Relaxed structures from a DFT study of the reaction O-Si(nPr)Cl2* + H2O → O-Si(nPr)Cl(OH)* + HCl (co-reactant's ligand exchange; following O-H* + Si(nPr)Cl3 → O-Si(nPr)Cl2* + HCl; the grafted Si is bonded to one O of the surface) on α-cristobalite SiO2(101) with 4.9 single silanols per nm²

They can include metastable forms and reference structures, such as a clean host or a free molecule. Learned potentials proposed many of the starting structures, and made any amorphous part.

A slab (C3Cl2H22O64Si33), relaxed in r2SCAN+rVV10 with the first 40 atoms held:
124
Lattice="12.8567 0 0 -2.0524 12.6918 0 0 0 25" pbc="T T F"
H 7.08 2.814 6
H 3.353 5.987 6
H -0.375 9.16 6
H 8.755 12.333 6
H 1.73 0.184 6.474
H 10.859 3.357 6.474
H 7.132 6.53 6.474
H 3.405 9.703 6.474
O 5.86 1.102 7.332
O 2.133 4.275 7.332
O 11.262 7.448 7.332
O 7.535 10.621 7.332
Si 6.589 2.542 7.355
Si 2.862 5.715 7.355
Si -0.866 8.888 7.355
Si 8.264 12.061 7.355
Si 2.254 0.295 7.843
O 9.267 0.518 7.774
Si 11.383 3.467 7.843
O 5.539 3.691 7.774
Si 7.656 6.64 7.843
O 1.812 6.864 7.774
Si 3.929 9.813 7.843
O 10.941 10.037 7.774
O 0 2.816 7.898
O 9.129 5.989 7.898
O 5.402 9.162 7.898
O 1.675 12.335 7.898
Si 5.232 0.017 8.345
O 2.383 1.84 8.29
Si 1.505 3.19 8.345
O 11.512 5.013 8.29
Si 10.634 6.363 8.345
O 7.785 8.186 8.29
Si 6.907 9.536 8.345
O 4.058 11.358 8.29
O 7.806 2.577 8.414
O 4.078 5.75 8.414
O 0.351 8.923 8.414
O 9.481 12.096 8.414
Si 9.108 1.72 8.853
O 10.408 2.677 8.863
Si 5.378 4.893 8.853
O 6.681 5.847 8.863
Si 1.651 8.066 8.851
O 2.952 9.022 8.864
Si 10.776 11.238 8.852
O -0.773 12.187 8.866
O 5.231 0.627 9.845
O 1.525 3.835 9.818
O 10.667 7.006 9.822
O 6.942 10.174 9.822
O 10.539 10.669 10.345
O 8.93 1.157 10.356
O 5.189 4.33 10.357
O 1.464 7.496 10.352
O 0.124 2.116 11.23
O 9.208 5.325 11.211
O 5.455 8.521 11.222
Si 4.601 0.4 11.316
Si 0.862 3.558 11.256
Si 9.989 6.743 11.256
Si 6.259 9.93 11.255
O 1.737 11.684 11.308
O -0.195 4.735 11.591
O 8.963 7.941 11.59
O 5.255 11.148 11.578
O 3.604 1.62 11.678
Si 9.407 1.361 11.892
Si 5.671 4.546 11.889
Si 1.923 7.677 11.893
Si 11.032 10.838 11.877
O -0.356 10.189 12.039
O 10.883 0.758 12.133
O 7.141 3.931 12.13
O 3.404 7.094 12.146
O 9.519 2.927 12.28
O 5.791 6.114 12.264
O 2.009 9.236 12.321
O -1.676 12.391 12.293
O 5.771 0.391 12.431
Si 12.436 1.101 12.382
O 2.028 3.62 12.368
Si 8.688 4.305 12.366
O 11.144 6.748 12.39
Si 4.949 7.486 12.367
O 7.411 9.924 12.391
Si 1.163 10.609 12.37
Si -0.401 5.864 12.735
Si 8.725 9.052 12.747
O 8.355 0.579 12.831
Si 3.348 2.782 12.781
O 4.624 3.775 12.849
O 0.879 6.85 12.811
O 9.998 10.046 12.838
Si 5.059 12.237 12.768
O -0.189 1.812 13.831
O 8.907 5.026 13.815
O 5.167 8.191 13.826
O 1.299 11.28 13.833
H 0.705 1.744 14.198
O 2.941 2.172 14.226
H 9.8 4.96 14.179
O -0.733 5.146 14.159
H 6.071 8.154 14.172
O 8.372 8.307 14.151
H 5.028 10.523 14.191
O 4.879 11.476 14.185
H -0.401 4.249 14.286
H 8.689 7.403 14.261
H 3.554 1.621 14.731
H 0.773 8.395 14.805
H 2.822 7.022 15.23
H 3.042 9.5 15.45
Si 1.34 11.169 15.444
H 1.364 6.202 15.797
C 1.224 8.366 15.802
C 2.006 7.069 15.955
C 2.109 9.601 16.02
Cl 4.457 0.099 16.144
Cl -0.585 11.379 16.106
H 0.391 8.392 16.51
H 2.445 6.994 16.953
H 2.401 9.691 17.071

A slab (C3Cl2H22O64Si33), relaxed in r2SCAN+rVV10 with the first 40 atoms held:
124
Lattice="12.8567 0 0 -2.0524 12.6918 0 0 0 25" pbc="T T F"
H 7.08 2.814 6
H 3.353 5.987 6
H -0.375 9.16 6
H 8.755 12.333 6
H 1.73 0.184 6.474
H 10.859 3.357 6.474
H 7.132 6.53 6.474
H 3.405 9.703 6.474
O 5.86 1.102 7.332
O 2.133 4.275 7.332
O 11.262 7.448 7.332
O 7.535 10.621 7.332
Si 6.589 2.542 7.355
Si 2.862 5.715 7.355
Si -0.866 8.888 7.355
Si 8.264 12.061 7.355
Si 2.254 0.295 7.843
O 9.267 0.518 7.774
Si 11.383 3.467 7.843
O 5.539 3.691 7.774
Si 7.656 6.64 7.843
O 1.812 6.864 7.774
Si 3.929 9.813 7.843
O 10.941 10.037 7.774
O 0 2.816 7.898
O 9.129 5.989 7.898
O 5.402 9.162 7.898
O 1.675 12.335 7.898
Si 5.232 0.017 8.345
O 2.383 1.84 8.29
Si 1.505 3.19 8.345
O 11.512 5.013 8.29
Si 10.634 6.363 8.345
O 7.785 8.186 8.29
Si 6.907 9.536 8.345
O 4.058 11.358 8.29
O 7.806 2.577 8.414
O 4.078 5.75 8.414
O 0.351 8.923 8.414
O 9.481 12.096 8.414
Si 10.778 11.24 8.843
Si 9.108 1.719 8.853
O 10.408 2.677 8.863
Si 5.377 4.894 8.855
O 6.681 5.846 8.864
Si 1.647 8.064 8.852
O 2.951 9.019 8.865
O -0.772 12.191 8.865
O 5.245 0.629 9.844
O 1.535 3.838 9.818
O 10.647 7.005 9.825
O 6.954 10.154 9.83
O 1.425 7.497 10.347
O 10.557 10.667 10.333
O 8.944 1.14 10.352
O 5.182 4.335 10.358
O 0.117 2.135 11.221
Si 4.624 0.388 11.313
Si 0.872 3.568 11.257
O 9.227 5.34 11.265
Si 10.001 6.762 11.281
O 5.462 8.522 11.264
Si 6.294 9.911 11.276
O 1.782 11.662 11.307
O -0.163 4.752 11.609
O 8.983 7.962 11.634
O 5.298 11.145 11.579
O 3.612 1.592 11.683
Si 11.075 10.855 11.849
Si 9.434 1.358 11.883
Si 5.684 4.537 11.888
Si 1.937 7.652 11.875
O 3.411 7.029 12.031
O -0.32 10.189 12.016
O 10.906 0.743 12.135
O 7.15 3.904 12.092
O 9.542 2.923 12.251
O 5.793 6.095 12.296
O 2.056 9.212 12.304
O -1.618 12.412 12.253
O 5.796 0.386 12.431
Si 12.458 1.102 12.364
O 2.037 3.587 12.377
Si 8.689 4.289 12.381
O 11.184 6.776 12.383
Si 4.932 7.459 12.374
O 7.439 9.906 12.412
Si 1.205 10.577 12.353
Si 5.094 12.237 12.75
O 8.385 0.58 12.836
Si 3.367 2.765 12.776
O 4.645 3.746 12.847
Si -0.379 5.883 12.753
O 0.911 6.856 12.838
Si 8.785 9.087 12.789
O 10.038 10.108 12.828
O -0.159 1.784 13.829
O 1.32 11.243 13.828
O 8.825 4.929 13.864
O 5.135 8.064 13.863
H 4.955 8.997 14.032
H 0.762 1.819 14.128
O 4.938 11.365 14.114
O 2.979 2.145 14.231
H 9.715 5.092 14.198
O -0.727 5.171 14.173
H -0.422 4.266 14.302
O 8.692 8.439 14.266
H 7.999 7.792 14.426
H 3.646 1.666 14.737
H -1.319 10.186 14.84
H 4.582 11.791 14.9
Si 1.335 11.219 15.435
H 9.839 11.887 15.507
H -0.617 12.554 15.661
C -1.373 10.53 15.876
Cl 4.719 0.018 16.046
H 9.338 10.259 15.973
Cl 2.11 9.448 16.076
C -0.315 11.611 16.138
C 10.076 11.039 16.155
H -1.156 9.656 16.496
H 9.98 11.375 17.19
H -0.227 11.824 17.208

A slab (C3Cl2H22O64Si33), relaxed in r2SCAN+rVV10 with the first 40 atoms held:
124
Lattice="12.8567 0 0 -2.0524 12.6918 0 0 0 25" pbc="T T F"
H 7.08 2.814 6
H 3.353 5.987 6
H -0.375 9.16 6
H 8.755 12.333 6
H 1.73 0.184 6.474
H 10.859 3.357 6.474
H 7.132 6.53 6.474
H 3.405 9.703 6.474
O 5.86 1.102 7.332
O 2.133 4.275 7.332
O 11.262 7.448 7.332
O 7.535 10.621 7.332
Si 6.589 2.542 7.355
Si 2.862 5.715 7.355
Si -0.866 8.888 7.355
Si 8.264 12.061 7.355
Si 2.254 0.294 7.843
O 9.266 0.518 7.774
Si 11.383 3.467 7.843
O 5.539 3.691 7.774
Si 7.656 6.64 7.843
O 1.812 6.864 7.774
Si 3.929 9.813 7.843
O 10.942 10.037 7.774
O 0 2.816 7.898
O 9.129 5.989 7.898
O 5.402 9.162 7.898
O 1.675 12.335 7.898
Si 5.232 0.017 8.345
O 2.383 1.84 8.29
Si 1.505 3.19 8.345
O 11.512 5.013 8.29
Si 10.634 6.363 8.345
O 7.785 8.186 8.29
Si 6.907 9.536 8.345
O 4.058 11.358 8.29
O 7.806 2.577 8.414
O 4.078 5.75 8.414
O 0.351 8.923 8.414
O 9.48 12.096 8.414
Si 10.774 11.238 8.848
Si 9.109 1.72 8.851
O 10.408 2.679 8.863
Si 5.378 4.891 8.853
O 6.679 5.847 8.863
Si 1.651 8.064 8.852
O 2.95 9.023 8.865
O -0.773 12.186 8.867
O 5.243 0.624 9.845
O 1.528 3.839 9.819
O 10.676 7.012 9.82
O 6.912 10.188 9.82
O 5.194 4.304 10.347
O 1.469 7.478 10.348
O 10.523 10.663 10.337
O 8.949 1.149 10.351
O 9.225 5.346 11.22
Si 4.622 0.406 11.319
O 0.154 2.127 11.251
Si 0.888 3.571 11.269
Si 10.011 6.759 11.261
O 5.491 8.533 11.267
Si 6.27 9.953 11.279
O 1.747 11.698 11.329
O -0.161 4.749 11.621
O 8.992 7.96 11.6
O 5.264 11.157 11.648
O 3.621 1.627 11.667
Si 9.447 1.374 11.877
Si 5.704 4.528 11.869
Si 1.961 7.667 11.879
Si 11.054 10.83 11.852
O -0.336 10.164 11.973
O 10.917 0.751 12.123
O 7.175 3.905 12.095
O 3.437 7.071 12.114
O 9.579 2.943 12.239
O 5.832 6.097 12.214
O 2.051 9.235 12.27
Si 1.175 10.582 12.34
O -1.635 12.382 12.265
O 5.784 0.402 12.439
Si 12.469 1.09 12.381
O 2.063 3.632 12.375
Si 8.714 4.299 12.353
O 11.174 6.768 12.39
Si 4.981 7.46 12.376
O 7.464 9.971 12.369
Si -0.37 5.893 12.749
Si 8.751 9.08 12.746
O 8.386 0.631 12.829
Si 3.382 2.786 12.775
O 4.665 3.765 12.848
O 0.916 6.872 12.826
Si 5.094 12.287 12.808
O 10.047 10.05 12.851
O -0.152 1.754 13.85
O 8.916 4.988 13.818
O 1.249 11.192 13.845
O 5.166 8.083 13.861
H 0.762 1.753 14.169
O 2.976 2.159 14.218
H 9.801 4.904 14.195
O -0.716 5.207 14.186
H 6.072 8.194 14.18
O 8.372 8.359 14.154
H 8.736 7.483 14.323
O 5.026 11.654 14.286
H -0.29 4.369 14.393
H -0.783 8.804 14.394
H 4.527 10.848 14.456
H 3.554 1.54 14.677
Si 1.315 10.809 15.415
C -0.58 8.698 15.465
H 0.284 8.033 15.551
H 10.859 7.082 15.726
Cl 2.873 9.507 15.701
H -1.059 10.782 15.88
H 10.189 8.691 16.056
C -0.242 10.072 16.063
C 11.076 8.063 16.154
Cl 1.776 12.55 16.408
H 11.273 7.922 17.219
H -0.141 9.996 17.152

A slab (C3Cl2H22O64Si33), relaxed in r2SCAN+rVV10 with the first 40 atoms held:
124
Lattice="12.8567 0 0 -2.0524 12.6918 0 0 0 25" pbc="T T F"
H 7.08 2.814 6
H 3.353 5.987 6
H -0.375 9.16 6
H 8.755 12.333 6
H 1.73 0.184 6.474
H 10.859 3.357 6.474
H 7.132 6.53 6.474
H 3.405 9.703 6.474
O 5.86 1.102 7.332
O 2.133 4.275 7.332
O 11.262 7.448 7.332
O 7.535 10.621 7.332
Si 6.589 2.542 7.355
Si 2.862 5.715 7.355
Si -0.866 8.888 7.355
Si 8.264 12.061 7.355
Si 2.254 0.295 7.843
O 9.267 0.518 7.774
Si 11.383 3.467 7.843
O 5.539 3.691 7.774
Si 7.656 6.64 7.843
O 1.812 6.864 7.774
Si 3.929 9.813 7.843
O 10.941 10.037 7.774
O 0 2.816 7.898
O 9.129 5.989 7.898
O 5.402 9.162 7.898
O 1.675 12.335 7.898
Si 5.232 0.017 8.345
O 2.383 1.84 8.29
Si 1.505 3.19 8.345
O 11.512 5.013 8.29
Si 10.634 6.363 8.345
O 7.785 8.186 8.29
Si 6.907 9.536 8.345
O 4.058 11.358 8.29
O 7.806 2.577 8.414
O 4.078 5.75 8.414
O 0.351 8.923 8.414
O 9.481 12.096 8.414
Si 10.774 11.238 8.848
Si 9.109 1.721 8.85
O 10.408 2.679 8.862
Si 5.378 4.891 8.852
O 6.68 5.847 8.863
Si 1.651 8.064 8.852
O 2.95 9.023 8.865
O -0.773 12.186 8.867
O 5.242 0.623 9.846
O 1.529 3.839 9.818
O 10.677 7.013 9.819
O 6.91 10.187 9.819
O 5.195 4.303 10.346
O 1.469 7.478 10.348
O 10.523 10.666 10.338
O 8.95 1.151 10.351
O 0.156 2.122 11.245
O 9.222 5.346 11.215
Si 4.62 0.404 11.319
Si 0.886 3.568 11.266
Si 10.009 6.758 11.259
O 5.487 8.534 11.266
Si 6.267 9.953 11.278
O 1.746 11.695 11.329
O -0.166 4.743 11.616
O 8.99 7.96 11.597
O 5.261 11.158 11.647
O 3.618 1.624 11.666
Si 9.445 1.377 11.878
Si 5.701 4.528 11.87
Si 1.956 7.665 11.882
Si 11.05 10.831 11.856
O -0.34 10.167 11.979
O 10.915 0.757 12.128
O 7.172 3.908 12.099
O 3.434 7.072 12.119
O 9.575 2.946 12.242
O 5.827 6.097 12.214
O 2.044 9.232 12.274
Si 1.172 10.583 12.343
O -1.642 12.382 12.274
O 5.781 0.401 12.44
Si 12.468 1.093 12.381
O 2.061 3.631 12.372
Si 8.712 4.303 12.352
O 11.172 6.765 12.388
Si 4.979 7.462 12.378
O 7.461 9.972 12.367
Si -0.374 5.886 12.747
Si 8.746 9.077 12.744
O 8.383 0.632 12.827
Si 3.378 2.784 12.774
O 4.662 3.763 12.847
O 0.911 6.864 12.825
Si 5.093 12.287 12.807
O 10.042 10.046 12.853
O -0.148 1.769 13.844
O 8.916 4.999 13.815
O 1.252 11.194 13.846
O 5.169 8.085 13.862
O 8.36 8.351 14.148
H 0.767 1.77 14.161
O 2.969 2.157 14.216
H 9.806 4.925 14.185
O -0.721 5.192 14.18
H 6.077 8.197 14.174
H 8.712 7.468 14.308
O 5.029 11.654 14.286
H -0.329 4.331 14.361
H -0.761 8.823 14.38
H 4.527 10.85 14.459
H 3.544 1.535 14.675
Si 1.324 10.813 15.416
H 0.285 8.034 15.545
C -0.572 8.708 15.453
H 10.842 7.108 15.672
Cl 2.881 9.509 15.698
H -1.047 10.787 15.889
H 10.191 8.719 16.023
C 11.069 8.078 16.12
C -0.232 10.075 16.066
Cl 1.789 12.554 16.406
H 11.253 7.914 17.184
H -0.131 9.988 17.154

A slab (C3Cl2H24O65Si33), relaxed in r2SCAN+rVV10 with the first 40 atoms held:
127
Lattice="12.8567 0 0 -2.0524 12.6918 0 0 0 25" pbc="T T F"
H 7.08 2.814 6
H 3.353 5.987 6
H -0.375 9.16 6
H 8.755 12.333 6
H 1.73 0.184 6.474
H 10.859 3.357 6.474
H 7.132 6.53 6.474
H 3.405 9.703 6.474
O 5.86 1.102 7.332
O 2.133 4.275 7.332
O 11.262 7.448 7.332
O 7.535 10.621 7.332
Si 6.589 2.542 7.355
Si 2.862 5.715 7.355
Si -0.866 8.888 7.355
Si 8.264 12.061 7.355
Si 2.254 0.295 7.843
O 9.267 0.518 7.774
Si 11.383 3.467 7.843
O 5.539 3.691 7.774
Si 7.656 6.64 7.843
O 1.812 6.864 7.774
Si 3.929 9.813 7.843
O 10.941 10.037 7.774
O 0 2.816 7.898
O 9.129 5.989 7.898
O 5.402 9.162 7.898
O 1.675 12.335 7.898
Si 5.232 0.017 8.345
O 2.383 1.84 8.29
Si 1.505 3.19 8.345
O 11.512 5.013 8.29
Si 10.634 6.363 8.345
O 7.785 8.186 8.29
Si 6.907 9.536 8.345
O 4.058 11.358 8.29
O 7.806 2.577 8.414
O 4.078 5.75 8.414
O 0.351 8.923 8.414
O 9.481 12.096 8.414
Si 10.775 11.239 8.848
Si 9.108 1.721 8.85
O 10.409 2.677 8.864
Si 5.379 4.893 8.854
O 6.68 5.849 8.862
Si 1.65 8.063 8.853
O 2.95 9.023 8.865
O -0.771 12.185 8.867
O 5.223 0.613 9.844
O 1.55 3.84 9.818
O 10.674 7.01 9.82
O 6.918 10.186 9.824
O 1.462 7.476 10.345
O 10.522 10.677 10.34
O 8.934 1.151 10.353
O 5.206 4.32 10.356
O 0.183 2.095 11.199
O 9.234 5.325 11.216
O 5.495 8.509 11.236
Si 4.628 0.422 11.33
Si 0.9 3.548 11.26
Si 10.02 6.741 11.262
Si 6.283 9.922 11.28
O 1.801 11.695 11.439
O -0.174 4.704 11.606
O 8.997 7.936 11.614
O 3.624 1.637 11.661
O 5.267 11.116 11.675
Si 9.457 1.363 11.872
Si 5.701 4.534 11.885
Si 1.951 7.639 11.881
O -0.324 10.177 11.947
Si 11.063 10.831 11.855
O 10.932 0.752 12.086
O 7.173 3.912 12.121
O 3.438 7.056 12.093
O 9.564 2.926 12.261
O 5.834 6.101 12.255
O 2.039 9.199 12.298
O -1.63 12.38 12.293
O 5.853 0.483 12.382
Si 12.482 1.093 12.35
O 2.048 3.598 12.395
Si 8.717 4.296 12.362
O 11.186 6.741 12.382
Si 4.972 7.461 12.365
O 7.461 9.929 12.386
Si 1.176 10.556 12.395
Si -0.371 5.846 12.742
O 8.433 0.576 12.842
Si 3.382 2.772 12.801
O 0.929 6.803 12.813
Si 8.77 9.059 12.76
O 10.046 10.05 12.841
Si 5.098 12.294 12.771
O 4.656 3.773 12.853
O -0.168 1.821 13.797
O 8.937 4.992 13.822
O 5.145 8.148 13.831
O 1.212 11.091 13.93
H 0.73 1.8 14.158
O 3.047 2.114 14.236
H 9.844 4.957 14.159
O -0.736 5.136 14.163
H 6.044 8.171 14.186
O 8.424 8.341 14.178
H -0.392 4.247 14.303
H 8.748 7.443 14.307
O 4.85 11.695 14.267
H 4.661 10.755 14.372
H 3.76 1.609 14.69
H -1.038 12.471 15.028
H 5.604 0.128 15.111
Cl -0.323 8.871 15.236
Si 0.973 10.451 15.408
O 5.052 0.817 15.523
H 5.678 1.427 15.922
Cl 2.769 9.704 16.066
C -1.074 12.241 16.097
H -1.824 11.452 16.206
H 12.427 1.138 16.548
C 0.294 11.716 16.553
H 1.028 12.529 16.585
H 1.267 1.602 16.726
C 0.551 0.789 16.873
H 0.239 11.301 17.563
H 0.503 0.581 17.944

A slab (C3Cl2H24O65Si33), relaxed in r2SCAN+rVV10 with the first 40 atoms held:
127
Lattice="12.8567 0 0 -2.0524 12.6918 0 0 0 25" pbc="T T F"
H 7.08 2.814 6
H 3.353 5.987 6
H -0.375 9.16 6
H 8.755 12.333 6
H 1.73 0.184 6.474
H 10.859 3.357 6.474
H 7.132 6.53 6.474
H 3.405 9.703 6.474
O 5.86 1.102 7.332
O 2.133 4.275 7.332
O 11.262 7.448 7.332
O 7.535 10.621 7.332
Si 6.589 2.542 7.355
Si 2.862 5.715 7.355
Si -0.866 8.888 7.355
Si 8.264 12.061 7.355
Si 2.254 0.295 7.843
O 9.267 0.518 7.774
Si 11.383 3.467 7.843
O 5.539 3.691 7.774
Si 7.656 6.64 7.843
O 1.812 6.864 7.774
Si 3.929 9.813 7.843
O 10.941 10.037 7.774
O 0 2.816 7.898
O 9.129 5.989 7.898
O 5.402 9.162 7.898
O 1.675 12.335 7.898
Si 5.232 0.017 8.345
O 2.383 1.84 8.29
Si 1.505 3.19 8.345
O 11.512 5.013 8.29
Si 10.634 6.363 8.345
O 7.785 8.186 8.29
Si 6.907 9.536 8.345
O 4.058 11.358 8.29
O 7.806 2.577 8.414
O 4.078 5.75 8.414
O 0.351 8.923 8.414
O 9.481 12.096 8.414
Si 10.773 11.238 8.848
Si 9.109 1.721 8.853
O 10.409 2.677 8.863
Si 5.379 4.894 8.852
O 6.681 5.849 8.861
Si 1.65 8.066 8.855
O 2.952 9.022 8.864
O -0.771 12.182 8.869
O 1.558 3.824 9.822
O 10.687 7.008 9.82
O 6.926 10.19 9.82
O 5.212 0.588 9.855
O 10.5 10.67 10.336
O 8.944 1.163 10.362
O 5.202 4.333 10.353
O 1.457 7.516 10.363
O 0.19 2.082 11.231
O 9.241 5.306 11.19
O 5.468 8.527 11.218
Si 4.614 0.421 11.345
Si 0.909 3.536 11.263
Si 10.021 6.723 11.253
Si 6.273 9.93 11.267
O 1.763 11.705 11.484
O -0.168 4.702 11.571
O 8.99 7.915 11.593
O 5.268 11.133 11.65
O 3.635 1.662 11.656
Si 9.453 1.369 11.889
Si 5.696 4.561 11.88
Si 1.93 7.669 11.905
O -0.358 10.143 11.942
Si 11.033 10.809 11.852
O 10.93 0.766 12.113
O 7.165 3.936 12.109
O 3.419 7.091 12.111
O 5.825 6.132 12.246
O 9.549 2.931 12.291
O -1.652 12.35 12.307
O 5.838 0.471 12.399
Si 12.486 1.079 12.381
O 2.049 3.61 12.4
Si 8.709 4.305 12.356
O 11.177 6.711 12.387
Si 4.958 7.488 12.36
O 1.997 9.219 12.378
O 7.448 9.914 12.377
Si 1.117 10.572 12.434
Si -0.369 5.819 12.726
Si 8.745 9.026 12.744
O 8.425 0.574 12.845
Si 3.394 2.795 12.803
O 4.649 3.815 12.846
O 0.907 6.809 12.817
O 10.027 10.015 12.845
Si 5.093 12.288 12.771
O -0.138 1.778 13.835
O 8.92 5.049 13.796
O 5.141 8.191 13.819
O 1.042 11.137 13.952
O -0.699 5.071 14.134
O 8.398 8.28 14.148
H 0.745 1.683 14.222
O 3.088 2.14 14.236
H -0.367 4.17 14.238
H 9.808 4.974 14.172
H 8.646 7.348 14.214
H 6.036 8.184 14.184
O 4.855 11.637 14.246
H 4.724 10.684 14.308
H -0.782 8.204 14.398
H 3.812 1.651 14.693
H 5.676 0.16 15.128
H 11.175 10.226 15.387
O 5.168 0.914 15.47
C -0.668 8.308 15.48
Si 0.627 10.914 15.501
H 0.328 7.928 15.725
C -0.788 9.788 15.849
H 11.188 6.432 15.921
H 10.132 7.859 15.989
C 11.133 7.482 16.206
Cl 2.135 0.019 16.328
H 4.963 0.683 16.381
Cl 2.322 10.263 16.465
H -0.94 9.89 16.931
H 11.278 7.544 17.287

A slab (C3Cl2H24O65Si33), relaxed in r2SCAN+rVV10 with the first 40 atoms held:
127
Lattice="12.8567 0 0 -2.0524 12.6918 0 0 0 25" pbc="T T F"
H 7.08 2.814 6
H 3.353 5.987 6
H -0.375 9.16 6
H 8.755 12.333 6
H 1.73 0.184 6.474
H 10.859 3.357 6.474
H 7.132 6.53 6.474
H 3.405 9.703 6.474
O 5.86 1.102 7.332
O 2.133 4.275 7.332
O 11.262 7.448 7.332
O 7.535 10.621 7.332
Si 6.589 2.542 7.355
Si 2.862 5.715 7.355
Si -0.866 8.888 7.355
Si 8.264 12.061 7.355
Si 2.254 0.295 7.843
O 9.267 0.518 7.774
Si 11.383 3.467 7.843
O 5.539 3.691 7.774
Si 7.656 6.64 7.843
O 1.812 6.864 7.774
Si 3.929 9.813 7.843
O 10.941 10.037 7.774
O 0 2.816 7.898
O 9.129 5.989 7.898
O 5.402 9.162 7.898
O 1.675 12.335 7.898
Si 5.232 0.017 8.345
O 2.383 1.84 8.29
Si 1.505 3.19 8.345
O 11.512 5.013 8.29
Si 10.634 6.363 8.345
O 7.785 8.186 8.29
Si 6.907 9.536 8.345
O 4.058 11.358 8.29
O 7.806 2.577 8.414
O 4.078 5.75 8.414
O 0.351 8.923 8.414
O 9.481 12.096 8.414
Si 1.65 8.064 8.848
Si 10.774 11.238 8.844
Si 9.109 1.72 8.854
O 10.408 2.678 8.862
Si 5.379 4.893 8.855
O 6.681 5.849 8.862
O 2.95 9.023 8.866
O -0.772 12.184 8.868
O 5.231 0.618 9.842
O 1.532 3.831 9.824
O 10.685 7.011 9.818
O 6.923 10.185 9.825
O 1.456 7.472 10.338
O 10.511 10.654 10.325
O 8.951 1.154 10.36
O 5.203 4.331 10.359
O 9.265 5.305 11.205
O 5.51 8.505 11.242
Si 4.633 0.429 11.328
O 0.185 2.101 11.253
Si 0.909 3.549 11.282
Si 10.028 6.73 11.257
Si 6.296 9.92 11.284
O 1.795 11.703 11.412
O -0.156 4.716 11.638
O 8.989 7.912 11.604
O 3.633 1.645 11.661
O 5.277 11.109 11.682
Si 11.069 10.807 11.83
Si 9.469 1.356 11.886
Si 5.708 4.534 11.888
Si 1.963 7.65 11.863
O -0.315 10.146 11.907
O 10.943 0.744 12.111
O 7.184 3.917 12.097
O 3.443 7.051 12.069
O 9.571 2.918 12.283
O 5.84 6.101 12.272
O 2.063 9.212 12.272
O -1.618 12.351 12.262
O 5.851 0.47 12.388
Si 12.499 1.066 12.384
O 2.074 3.619 12.395
Si 8.727 4.29 12.356
O 11.192 6.752 12.383
Si 4.974 7.458 12.363
O 7.48 9.92 12.386
Si 1.179 10.558 12.359
O 8.436 0.566 12.843
Si 3.395 2.774 12.812
Si -0.358 5.872 12.753
O 0.934 6.846 12.818
Si 8.78 9.034 12.753
O 10.073 10.011 12.83
Si 5.101 12.286 12.781
O 4.672 3.77 12.857
O 8.932 5.019 13.804
O 5.108 8.155 13.83
O -0.123 1.719 13.854
O 1.185 11.079 13.895
H 0.775 1.649 14.212
O 3.045 2.113 14.235
H 9.818 4.944 14.182
O -0.709 5.219 14.203
H 8.702 7.377 14.247
H 5.988 8.152 14.227
O 8.467 8.31 14.175
H -0.837 9.032 14.3
O 4.845 11.674 14.268
H -0.267 4.398 14.441
H 4.695 10.726 14.352
H 3.738 1.593 14.713
H 5.543 0.131 15.141
H 0.472 8.157 15.069
C -0.257 8.961 15.228
Si 0.719 10.527 15.35
O 4.964 0.794 15.552
H 11.139 7.683 16.125
Cl -0.347 12.026 16.249
H 4.673 0.387 16.373
C -1.193 8.606 16.389
Cl 2.44 10.251 16.45
H 10.895 9.378 16.485
H 0.318 7.67 17.633
C -0.475 8.418 17.718
H -0.015 9.347 18.062
H -1.168 8.088 18.492
